Relaxed crystal structures

Ti3PtN (R-3c), relaxed in r2SCAN:
{"group": "R-3c", "cell": {"a": 5.798, "c": 14.036}, "sites": [["Ti", "18e", 0.4516, 0, 0.25], ["Pt", "6a", 0, 0, 0.25], ["N", "6b", 0, 0, 0]]}

Ti3Cu2O (P4132), relaxed in r2SCAN:
{"group": "P4_132", "cell": {"a": 6.704}, "sites": [["Ti", "12d", 0.125, 0.2056, 0.4556], ["Cu", "8c", 0.0709, 0.0709, 0.0709], ["O", "4a", 0.375, 0.375, 0.375]]}

Ti3SnN (Cmcm), relaxed in r2SCAN:
{"group": "Cmcm", "cell": {"a": 3.125, "b": 11.364, "c": 8.417}, "sites": [["Ti", "4c", 0, 0.0304, 0.25], ["Ti", "8f", 0, 0.3845, 0.036], ["Sn", "4c", 0, 0.7444, 0.25], ["N", "4a", 0, 0, 0]]}

Ti3PtN (Cmcm), relaxed in r2SCAN:
{"group": "Cmcm", "cell": {"a": 3.05, "b": 10.851, "c": 8.263}, "sites": [["Ti", "4c", 0, 0.0446, 0.25], ["Ti", "8f", 0, 0.375, 0.0503], ["Pt", "4c", 0, 0.747, 0.25], ["N", "4a", 0, 0, 0]]}

ZnTi6N4 (P63/mmc), relaxed in r2SCAN:
{"group": "P6_3/mmc", "cell": {"a": 3.021, "c": 32.265}, "sites": [["Zn", "2b", 0, 0, 0.25], ["Ti", "4f", "1/3", "2/3", 0.0388], ["N", "4f", "2/3", "1/3", 0.0722], ["Ti", "4e", 0, 0, 0.1104], ["N", "4f", "1/3", "2/3", 0.1496], ["Ti", "4f", "2/3", "1/3", 0.1822]]}
